Relaxed structures: Pa-3 CuS2(100) on Pbam PbZrO3(001)

2 cells of CuS2(100) on 1 of PbZrO3(001), with [010] along [100]; the film is strained by +2.5% and +2.1% in the plane and −2.0% along its normal. The learned potential PET-MAD placed the film on the substrate, for up to three pairs of terminations. DFT then relaxed up to 6 Å on each side of the interface, with the rest of the substrate held and the rest of the film rigid, and the same atoms of each slab alone.

The interface (16 Cu, 72 O, 24 Pb, 32 S and 24 Zr atoms), relaxed in r2SCAN+rVV10:
168
Lattice="5.8805 0 0 0 11.8044 0 0 0 50.4" pbc="T T F"
Pb 0.816 1.592 7.641
Pb 3.759 4.315 7.64
O 4.185 7.847 7.944
O 1.24 9.854 7.944
Pb 1.85 7.668 7.983
Pb 4.792 10.034 7.977
O 4.606 2.264 8.107
O 1.671 3.641 8.106
O 0.28 0.316 9.533
O 3.228 5.578 9.539
O 0.258 6.092 9.775
O 3.192 11.617 9.772
Zr 4.489 7.271 9.91
Zr 1.544 10.436 9.909
Zr 4.364 1.495 10.044
Zr 1.427 4.406 10.043
O 2.529 8.52 10.049
O 5.467 9.186 10.048
O 0.034 3.013 10.548
O 2.973 2.888 10.55
Pb 1.242 1.543 12.031
Pb 4.179 4.365 12.031
O 4.12 7.146 11.974
Pb 1.685 7.46 12.042
Pb 4.629 10.252 12.044
O 1.182 10.557 11.973
O 4.71 1.018 12.053
O 1.774 4.884 12.054
O 0.182 2.816 13.815
O 3.122 3.086 13.815
O 2.759 8.718 13.815
O 5.699 8.989 13.815
Zr 4.36 1.469 14.08
Zr 1.42 4.433 14.08
Zr 4.46 7.371 14.08
Zr 1.52 10.335 14.08
O 2.94 0 14.261
O 0 5.902 14.261
O 0 0 14.468
O 2.94 5.902 14.468
Pb 1.189 1.45 16.126
O 4.562 1.858 16.126
O 1.622 4.045 16.126
Pb 4.129 4.452 16.126
Pb 1.752 7.352 16.126
O 4.259 7.76 16.126
O 1.319 9.947 16.126
Pb 4.692 10.354 16.126
O 0 0 17.783
O 2.94 5.902 17.783
O 2.94 0 17.99
O 0 5.902 17.99
Zr 4.36 1.469 18.171
Zr 1.42 4.433 18.171
Zr 4.46 7.371 18.171
Zr 1.52 10.335 18.171
O 0.182 2.816 18.436
O 3.122 3.086 18.436
O 2.759 8.718 18.436
O 5.699 8.989 18.436
O 4.705 1.11 20.222
Pb 1.231 1.52 20.222
Pb 4.172 4.382 20.222
O 1.764 4.792 20.222
O 4.116 7.013 20.222
Pb 1.709 7.422 20.222
Pb 4.649 10.284 20.222
O 1.176 10.694 20.222
O 0.182 2.816 22.008
O 3.122 3.086 22.008
O 2.759 8.718 22.008
O 5.699 8.989 22.008
Zr 4.36 1.469 22.273
Zr 1.42 4.433 22.273
Zr 4.46 7.371 22.273
Zr 1.52 10.335 22.273
O 2.94 0 22.454
O 0 5.902 22.454
O 0 0 22.661
O 2.94 5.902 22.661
Pb 1.189 1.45 24.319
O 4.562 1.858 24.319
O 1.622 4.045 24.319
Pb 4.129 4.452 24.319
Pb 1.752 7.352 24.319
O 4.259 7.76 24.319
O 1.319 9.947 24.319
Pb 4.692 10.354 24.319
O 0 0 25.976
O 2.94 5.902 25.976
O 5.875 5.901 26.092
O 2.937 0.004 26.166
Zr 4.37 1.467 26.362
Zr 1.414 4.448 26.354
Zr 4.463 7.37 26.36
Zr 1.509 10.329 26.369
O 0.175 2.823 26.618
O 5.706 8.987 26.621
O 3.108 3.07 26.673
O 2.788 8.749 26.681
O 4.681 1.125 28.416
O 1.614 4.73 28.416
O 4.277 7.058 28.417
O 1.198 10.71 28.415
Pb 1.336 1.625 28.488
Pb 4.541 10.186 28.51
Pb 4.217 4.304 28.561
Pb 1.673 7.503 28.637
O 0.1 2.894 30.206
O 3.056 3.03 30.199
O 2.886 8.876 30.16
O 5.83 8.875 30.201
Zr 4.437 1.391 30.38
Zr 1.439 4.503 30.388
Zr 4.446 7.312 30.387
Zr 1.442 10.459 30.381
O 2.895 0.064 30.455
O 2.856 5.997 30.561
O 5.825 5.859 30.706
O 5.836 11.776 30.865
S 3.751 1.258 33.13
S 2.123 4.171 33.13
S 3.765 7.168 33.118
S 2.127 10.083 33.131
Cu 1.535 1.921 33.786
Cu 4.353 4.898 33.763
Cu 1.544 7.829 33.786
Cu 4.365 10.8 33.758
S 0.866 5.457 34.144
S 5.026 2.517 34.152
S 5.035 8.424 34.16
S 0.873 11.361 34.157
S 2.084 2.607 35.976
S 3.809 5.56 35.962
S 2.089 8.506 35.975
S 3.815 11.463 35.963
Cu 4.434 2.011 36.479
Cu 1.459 4.959 36.47
Cu 4.435 7.913 36.478
Cu 1.464 10.861 36.471
S 0.892 1.427 37.108
S 5 4.382 37.1
S 0.893 7.328 37.107
S 5.003 10.285 37.103
S 3.828 1.432 38.727
S 2.066 4.383 38.723
S 3.828 7.334 38.727
S 2.066 10.285 38.723
Cu 1.504 2.023 39.346
Cu 4.385 4.976 39.346
Cu 1.504 7.925 39.346
Cu 4.385 10.878 39.346
S 5.032 2.635 39.837
S 0.863 5.585 39.834
S 5.032 8.537 39.837
S 0.863 11.487 39.834
S 2.07 2.51 41.716
S 3.82 5.463 41.715
S 2.07 8.412 41.716
S 3.82 11.366 41.715
Cu 4.546 1.925 41.974
Cu 1.343 4.88 41.973
Cu 4.546 7.828 41.974
Cu 1.343 10.782 41.973
S 0.84 1.25 42.756
S 5.053 4.208 42.755
S 0.84 7.152 42.756
S 5.053 10.111 42.755

The strained slab of Pa-3 CuS2(100) alone (16 Cu and 32 S atoms), relaxed in r2SCAN+rVV10:
48
Lattice="5.8805 0 0 0 11.8044 0 0 0 23.04" pbc="T T F"
S 3.76 1.26 6.691
S 2.129 4.212 6.691
S 3.758 7.162 6.689
S 2.129 10.114 6.691
Cu 1.589 1.949 7.418
Cu 4.298 4.901 7.417
Cu 1.588 7.851 7.418
Cu 4.299 10.803 7.418
S 5.009 2.514 7.731
S 0.879 5.465 7.731
S 5.007 8.415 7.73
S 0.879 11.367 7.731
S 2.083 2.63 9.586
S 3.806 5.582 9.587
S 2.083 8.532 9.586
S 3.806 11.484 9.587
Cu 4.431 2.023 10.09
Cu 1.457 4.974 10.088
Cu 4.43 7.925 10.09
Cu 1.457 10.876 10.088
S 0.887 1.438 10.711
S 5.001 4.389 10.712
S 0.887 7.341 10.711
S 5.001 10.291 10.712
S 3.826 1.438 12.345
S 2.063 4.389 12.341
S 3.826 7.34 12.345
S 2.063 10.291 12.341
Cu 1.502 2.029 12.963
Cu 4.383 4.982 12.963
Cu 1.502 7.931 12.963
Cu 4.383 10.885 12.963
S 5.03 2.641 13.455
S 0.86 5.591 13.452
S 5.03 8.544 13.455
S 0.86 11.493 13.452
S 2.068 2.516 15.333
S 3.818 5.47 15.332
S 2.068 8.418 15.333
S 3.818 11.372 15.332
Cu 4.544 1.932 15.591
Cu 1.34 4.886 15.59
Cu 4.544 7.834 15.591
Cu 1.34 10.789 15.59
S 0.838 1.256 16.373
S 5.05 4.215 16.372
S 0.838 7.158 16.373
S 5.05 10.117 16.372

The interface (16 Cu, 72 O, 24 Pb, 32 S and 24 Zr atoms), relaxed in r2SCAN+rVV10:
168
Lattice="5.8805 0 0 0 11.8044 0 0 0 48" pbc="T T F"
Pb 1.123 1.361 6.546
Pb 4.069 4.543 6.554
Pb 1.805 7.257 6.561
Pb 4.75 10.448 6.561
O 4.814 0.945 6.684
O 1.878 4.953 6.685
O 3.997 6.843 6.687
O 1.06 10.867 6.686
O 0.334 2.697 8.366
O 3.272 3.201 8.365
O 2.614 8.608 8.366
O 5.556 9.095 8.361
Zr 4.384 1.483 8.651
Zr 1.443 4.419 8.652
O 5.875 5.896 8.719
Zr 4.435 7.383 8.65
Zr 1.496 10.324 8.651
O 2.944 11.802 8.722
O 2.935 5.903 9.189
O 5.878 11.8 9.191
Pb 1.174 1.439 10.726
O 4.551 1.85 10.714
O 1.608 4.05 10.714
Pb 4.113 4.468 10.726
Pb 1.763 7.347 10.728
O 4.275 7.749 10.713
O 1.337 9.956 10.714
Pb 4.701 10.369 10.728
O 0 0 12.378
O 2.94 5.902 12.378
O 2.94 0 12.585
O 0 5.902 12.585
Zr 4.36 1.469 12.765
Zr 1.42 4.433 12.765
Zr 4.46 7.371 12.765
Zr 1.52 10.335 12.765
O 0.182 2.816 13.03
O 3.122 3.086 13.03
O 2.759 8.718 13.03
O 5.699 8.989 13.03
O 4.705 1.11 14.816
Pb 1.231 1.52 14.816
Pb 4.172 4.382 14.816
O 1.764 4.792 14.816
O 4.116 7.013 14.816
Pb 1.709 7.422 14.816
Pb 4.649 10.284 14.816
O 1.176 10.694 14.816
O 0.182 2.816 16.602
O 3.122 3.086 16.602
O 2.759 8.718 16.602
O 5.699 8.989 16.602
Zr 4.36 1.469 16.868
Zr 1.42 4.433 16.868
Zr 4.46 7.371 16.868
Zr 1.52 10.335 16.868
O 2.94 0 17.048
O 0 5.902 17.048
O 0 0 17.255
O 2.94 5.902 17.255
Pb 1.189 1.45 18.913
O 4.562 1.858 18.913
O 1.622 4.045 18.913
Pb 4.129 4.452 18.913
Pb 1.752 7.352 18.913
O 4.259 7.76 18.913
O 1.319 9.947 18.913
Pb 4.692 10.354 18.913
O 0 0 20.571
O 2.94 5.902 20.571
O 2.94 0 20.778
O 0 5.902 20.778
Zr 4.36 1.469 20.958
Zr 1.42 4.433 20.958
Zr 4.46 7.371 20.958
Zr 1.52 10.335 20.958
O 0.182 2.816 21.224
O 3.122 3.086 21.224
O 2.759 8.718 21.224
O 5.699 8.989 21.224
O 4.705 1.11 23.009
Pb 1.231 1.52 23.009
Pb 4.172 4.382 23.009
O 1.764 4.792 23.009
O 4.116 7.013 23.009
Pb 1.709 7.422 23.009
Pb 4.649 10.284 23.009
O 1.176 10.694 23.009
O 3.118 3.081 24.728
O 2.789 8.748 24.727
O 5.735 8.964 24.746
O 0.166 2.83 24.794
Zr 1.436 4.429 25.048
Zr 4.443 7.397 25.05
Zr 4.36 1.459 25.055
Zr 1.507 10.329 25.056
O 2.909 0.022 25.16
O 5.876 5.896 25.254
O 5.874 0.008 25.51
O 2.953 5.898 25.474
O 4.327 1.807 27.114
O 1.642 4.055 27.096
Pb 4.221 4.566 27.125
O 4.338 7.725 27.1
O 1.494 10.017 27.117
Pb 1.253 1.35 27.215
Pb 1.639 7.26 27.289
Pb 4.613 10.45 27.346
O 0.024 0.039 28.802
O 2.991 5.872 28.788
O 0.085 5.971 28.931
Zr 4.318 1.596 29.088
Zr 1.448 4.339 29.059
Zr 4.46 7.448 29.062
Zr 1.555 10.255 29.086
O 2.983 11.762 29.056
O 0.032 2.912 29.177
O 5.734 9.024 29.204
O 2.81 8.693 29.395
O 2.961 3.009 29.525
S 5.069 1.223 31.826
S 0.816 4.198 31.823
S 5.064 7.123 31.824
S 0.82 10.118 31.812
Cu 1.418 1.937 32.461
Cu 4.48 4.864 32.479
Cu 1.415 7.845 32.452
Cu 4.48 10.778 32.476
S 3.811 2.499 32.85
S 2.089 5.463 32.841
S 3.805 8.408 32.838
S 2.09 11.37 32.856
S 0.872 2.604 34.661
S 5.025 5.552 34.667
S 0.868 8.503 34.654
S 5.027 11.452 34.669
Cu 4.401 2.001 35.165
Cu 1.495 4.957 35.171
Cu 4.399 7.905 35.163
Cu 1.493 10.856 35.172
S 2.06 1.425 35.798
S 3.833 4.372 35.801
S 2.059 7.326 35.793
S 3.832 10.274 35.802
S 5.005 1.426 37.417
S 0.887 4.378 37.421
S 5.005 7.328 37.417
S 0.887 10.28 37.421
Cu 1.444 2.02 38.039
Cu 4.444 4.968 38.04
Cu 1.444 7.922 38.039
Cu 4.444 10.871 38.04
S 3.802 2.629 38.528
S 2.091 5.581 38.531
S 3.802 8.531 38.528
S 2.091 11.483 38.531
S 0.879 2.507 40.408
S 5.01 5.455 40.41
S 0.879 8.409 40.408
S 5.01 11.358 40.41
Cu 4.282 1.924 40.666
Cu 1.605 4.871 40.668
Cu 4.282 7.826 40.666
Cu 1.605 10.773 40.668
S 2.111 1.252 41.449
S 3.78 4.196 41.45
S 2.111 7.154 41.449
S 3.78 10.098 41.45

The interface (16 Cu, 72 O, 24 Pb, 32 S and 24 Zr atoms), relaxed in r2SCAN+rVV10:
168
Lattice="5.8805 0 0 0 11.8044 0 0 0 50.4" pbc="T T F"
O 0.055 2.835 7.581
O 2.994 3.064 7.583
O 2.888 8.742 7.579
O 5.832 8.959 7.569
O 2.938 0.002 7.856
Zr 4.312 1.585 7.883
Zr 1.372 4.317 7.885
O 5.872 5.895 7.861
Zr 4.505 7.492 7.883
Zr 1.564 10.216 7.886
O 2.937 5.903 8.166
O 0.001 11.802 8.166
Pb 1.255 1.322 9.681
Pb 4.201 4.589 9.678
Pb 1.68 7.224 9.69
Pb 4.617 10.495 9.697
O 4.401 1.775 9.823
O 1.453 4.12 9.824
O 4.426 7.681 9.823
O 1.484 10.019 9.825
O 0.002 0 11.42
O 2.937 5.905 11.417
O 5.878 5.901 11.759
O 2.945 11.802 11.756
Zr 4.368 1.481 11.899
Zr 1.427 4.426 11.898
Zr 4.452 7.381 11.899
Zr 1.513 10.328 11.899
O 0.182 2.816 12.156
O 3.122 3.086 12.156
O 2.759 8.718 12.156
O 5.699 8.989 12.156
O 4.705 1.11 13.942
Pb 1.231 1.52 13.942
Pb 4.172 4.382 13.942
O 1.764 4.792 13.942
O 4.116 7.013 13.942
Pb 1.709 7.422 13.942
Pb 4.649 10.284 13.942
O 1.176 10.694 13.942
O 0.182 2.816 15.728
O 3.122 3.086 15.728
O 2.759 8.718 15.728
O 5.699 8.989 15.728
Zr 4.36 1.469 15.993
Zr 1.42 4.433 15.993
Zr 4.46 7.371 15.993
Zr 1.52 10.335 15.993
O 2.94 0 16.174
O 0 5.902 16.174
O 0 0 16.381
O 2.94 5.902 16.381
Pb 1.189 1.45 18.038
O 4.562 1.858 18.038
O 1.622 4.045 18.038
Pb 4.129 4.452 18.038
Pb 1.752 7.352 18.038
O 4.259 7.76 18.038
O 1.319 9.947 18.038
Pb 4.692 10.354 18.038
O 0 0 19.696
O 2.94 5.902 19.696
O 2.94 0 19.903
O 0 5.902 19.903
Zr 4.36 1.469 20.084
Zr 1.42 4.433 20.084
Zr 4.46 7.371 20.084
Zr 1.52 10.335 20.084
O 0.182 2.816 20.349
O 3.122 3.086 20.349
O 2.759 8.718 20.349
O 5.699 8.989 20.349
O 4.705 1.11 22.135
Pb 1.231 1.52 22.135
Pb 4.172 4.382 22.135
O 1.764 4.792 22.135
O 4.116 7.013 22.135
Pb 1.709 7.422 22.135
Pb 4.649 10.284 22.135
O 1.176 10.694 22.135
O 0.182 2.816 23.921
O 3.122 3.086 23.921
O 2.759 8.718 23.921
O 5.699 8.989 23.921
Zr 4.36 1.469 24.186
Zr 1.42 4.433 24.186
Zr 4.46 7.371 24.186
Zr 1.52 10.335 24.186
O 2.94 0 24.366
O 0 5.902 24.366
O 0 0 24.574
O 2.94 5.902 24.574
Pb 1.171 1.44 26.231
O 4.543 1.844 26.24
O 1.649 4.038 26.225
Pb 4.112 4.452 26.226
Pb 1.773 7.348 26.228
O 4.277 7.76 26.233
O 1.307 9.96 26.238
Pb 4.718 10.362 26.228
O 5.874 0.003 27.799
O 2.947 5.913 27.778
O 0.052 5.949 28.201
O 2.892 0.057 28.256
Zr 4.388 1.49 28.314
Zr 1.447 4.424 28.283
Zr 4.453 7.389 28.296
Zr 1.498 10.319 28.306
O 0.321 2.72 28.512
O 2.644 8.628 28.531
O 3.283 3.222 28.58
O 5.564 9.108 28.585
O 1.835 4.921 30.249
O 3.997 6.82 30.237
O 4.867 0.949 30.262
Pb 1.224 1.342 30.278
Pb 1.77 7.227 30.302
O 1.09 10.834 30.274
Pb 4.03 4.539 30.447
Pb 4.779 10.459 30.433
S 2.33 0.011 33.146
S 0.654 8.869 33.148
S 0.684 2.965 33.158
S 2.313 5.928 33.203
Cu 0.134 0.708 33.867
Cu 2.872 3.647 33.873
Cu 0.111 6.622 33.883
Cu 2.848 9.57 33.861
S 3.574 1.266 34.193
S 5.305 4.226 34.187
S 3.568 7.189 34.228
S 5.305 10.143 34.198
S 0.646 1.387 36.037
S 2.365 4.336 36.04
S 0.642 7.294 36.047
S 2.362 10.242 36.036
Cu 2.995 0.783 36.544
Cu 0.012 3.735 36.545
Cu 0.013 9.644 36.549
Cu 2.994 6.691 36.555
S 5.33 0.2 37.167
S 3.563 3.147 37.166
S 5.331 6.101 37.173
S 3.561 9.057 37.166
S 2.389 0.201 38.798
S 0.626 3.152 38.794
S 2.389 6.103 38.798
S 0.626 9.054 38.794
Cu 0.065 0.792 39.417
Cu 2.946 3.745 39.417
Cu 0.065 6.694 39.417
Cu 2.946 9.647 39.417
S 3.593 1.404 39.908
S 5.304 4.354 39.905
S 3.593 7.306 39.908
S 5.304 10.256 39.905
S 0.631 1.279 41.787
S 2.381 4.232 41.786
S 0.631 7.181 41.787
S 2.381 10.135 41.786
Cu 3.107 0.695 42.045
Cu 5.784 3.649 42.043
Cu 3.107 6.597 42.045
Cu 5.784 9.551 42.043
S 5.281 0.019 42.827
S 3.613 2.978 42.826
S 5.281 5.921 42.827
S 3.613 8.88 42.826
